Relaxed point defects in CoRh3 (P63/mmc)

Each is one defect in a periodic cell, named by the atoms that it adds and removes. Nearby atoms may have rearranged, and its site needn't be the most stable one. Unless it was free, the lattice is the bulk crystal's, which may come from another functional.

One interstitial H atom (Co4HRh12, net moment 15.4 μB), relaxed in r2SCAN with the lattice free:
17
Lattice="5.3552 0.0001 -0.001 -8.0327 4.6377 0.0021 -0.0016 0.0009 8.6079" pbc="T T T"
Rh -1.362 0.833 1.063
Rh 1.35 0.831 1.054
Co -5.361 3.142 1.056
Rh -2.681 3.124 1.055
Co -2.681 1.595 3.196
Rh -0.005 1.613 3.196
Rh -6.68 3.904 3.189
Rh -4.036 3.907 3.197
Rh -1.361 0.833 5.338
Rh 1.347 0.806 5.335
Rh -2.661 3.139 5.336
Co -5.395 3.162 5.327
H -4.022 2.369 6.43
Co -2.649 1.576 7.533
Rh -0.027 1.6 7.522
Rh -6.682 3.905 7.521
Rh -4.035 3.932 7.523
